Relaxed structures: Ca2RhIn8

One point defect at a time was put into Ca2RhIn8: In vacancy (site 1 of 3); Rh-on-In antisite (site 3 of 3). The perfect cell has 33 atoms. Its lattice was held, and the atoms relaxed.

Ca2RhIn8 (P4/mmm), relaxed in r2SCAN:
{"group": "P4/mmm", "cell": {"a": 4.657, "c": 12.214}, "sites": [["Ca", "2g", 0, 0, 0.3068], ["In", "2e", 0, 0.5, 0.5], ["In", "2h", 0.5, 0.5, 0.3056], ["In", "4i", 0, 0.5, 0.1215], ["Rh", "1a", 0, 0, 0]]}

Ca2RhIn8 (P4/mmm), relaxed in PBEsol:
{"group": "P4/mmm", "cell": {"a": 4.615, "c": 12.104}, "sites": [["Ca", "2g", 0, 0, 0.3069], ["In", "2e", 0, 0.5, 0.5], ["In", "2h", 0.5, 0.5, 0.3067], ["In", "4i", 0, 0.5, 0.1224], ["Rh", "1a", 0, 0, 0]]}

A neutral In vacancy (site 1 of 3) in Ca2RhIn8 (P4/mmm), 33-atom cell, relaxed in r2SCAN:
{"group": "P2/m", "cell": {"a": 6.586, "b": 12.214, "c": 10.413, "beta": 108.43}, "sites": [["Ca", "2k", 0, 0.3072, 0.5], ["Ca", "4o", 0.3265, 0.3102, 0.1639], ["In", "1e", 0.5, 0.5, 0], ["In", "2i", 0, 0.1229, 0], ["In", "2j", 0.5, 0.1218, 0], ["In", "2l", 0.5, 0.3041, 0.5], ["In", "2n", 0.1418, 0.5, 0.3217], ["In", "2n", 0.3484, 0.5, 0.6581], ["In", "4o", 0.168, 0.1218, 0.3338], ["In", "4o", 0.1707, 0.3098, 0.834], ["In", "4o", 0.3312, 0.1219, 0.67], ["Rh", "1c", 0, 0, 0.5], ["Rh", "2m", 0.3317, 0, 0.1657]]}

A neutral In vacancy (site 1 of 3) in Ca2RhIn8 (P4/mmm), 33-atom cell, relaxed in PBEsol:
{"group": "P2/m", "cell": {"a": 6.526, "b": 12.104, "c": 10.319, "beta": 108.43}, "sites": [["Ca", "2k", 0, 0.3072, 0.5], ["Ca", "4o", 0.3266, 0.3103, 0.1639], ["In", "1e", 0.5, 0.5, 0], ["In", "2i", 0, 0.1238, 0], ["In", "2j", 0.5, 0.1229, 0], ["In", "2l", 0.5, 0.3057, 0.5], ["In", "2n", 0.1462, 0.5, 0.3234], ["In", "2n", 0.3462, 0.5, 0.6591], ["In", "4o", 0.1673, 0.1228, 0.3334], ["In", "4o", 0.1706, 0.3113, 0.834], ["In", "4o", 0.3317, 0.1228, 0.6697], ["Rh", "1c", 0, 0, 0.5], ["Rh", "2m", 0.3316, 0, 0.1658]]}

A neutral Rh-on-In antisite (site 3 of 3) in Ca2RhIn8 (P4/mmm), 33-atom cell, relaxed in r2SCAN:
33
Lattice="4.6571 4.6571 0 -4.6571 9.3141 0 0 0 12.2143" pbc="T T T"
Rh 0 9.314 0.072
In 2.329 4.657 1.404
In 2.464 8.889 1.377
In -2.464 9.739 1.377
In -0.203 6.995 1.474
In 0.203 11.633 1.474
Rh 0 2.329 1.852
In 2.163 2.376 3.654
Ca 0.021 4.709 3.739
In 2.494 6.938 3.654
Ca 0 9.314 3.688
Ca -0.021 13.92 3.739
In -2.329 6.986 3.76
In 0 2.329 6.139
In -2.324 4.646 6.05
In 2.329 4.657 6.109
In 0.047 6.988 6.109
In -2.333 9.325 6.05
In -0.047 11.641 6.109
In -2.329 6.986 8.382
Ca 0 9.314 8.411
Ca 0.019 0.034 8.505
In 2.329 2.335 8.487
Ca -0.019 4.623 8.505
In 2.328 6.98 8.487
In 2.329 4.657 10.679
In -2.355 4.771 10.704
In 0.068 7.055 10.701
In -2.302 9.2 10.704
In -0.068 11.573 10.701
In 0 2.329 11.284
Rh 0.009 4.802 12.131
Rh -0.009 13.827 12.131

A neutral Rh-on-In antisite (site 3 of 3) in Ca2RhIn8 (P4/mmm), 33-atom cell, relaxed in PBEsol:
33
Lattice="4.6148 4.6148 0 -4.6148 9.2295 0 0 0 12.1044" pbc="T T T"
Rh 0 9.23 0.073
In 2.307 4.615 1.412
In 2.426 8.756 1.361
In -2.426 9.703 1.361
In -0.251 6.929 1.472
In 0.251 11.53 1.472
Rh 0 2.307 1.799
In 2.152 2.367 3.645
In 2.463 6.862 3.645
Ca 0.01 4.657 3.699
Ca 0 9.23 3.653
Ca -0.01 13.802 3.699
In -2.307 6.922 3.765
In 0.05 6.923 6.046
In -2.311 9.248 6
In 2.311 9.211 6
In -0.05 11.536 6.046
In 0 2.307 6.08
In 2.307 4.615 6.054
In -2.307 6.922 8.292
Ca 0 9.23 8.34
Ca 0.012 0.024 8.425
In 2.291 2.306 8.416
Ca -0.012 4.591 8.425
In 2.324 6.923 8.416
In 2.307 4.615 10.584
In -2.329 4.75 10.6
In 0.085 6.986 10.602
In -2.286 9.094 10.6
In -0.085 11.473 10.602
In 0 2.307 11.103
Rh 0.008 4.744 12.042
Rh -0.008 13.715 12.042
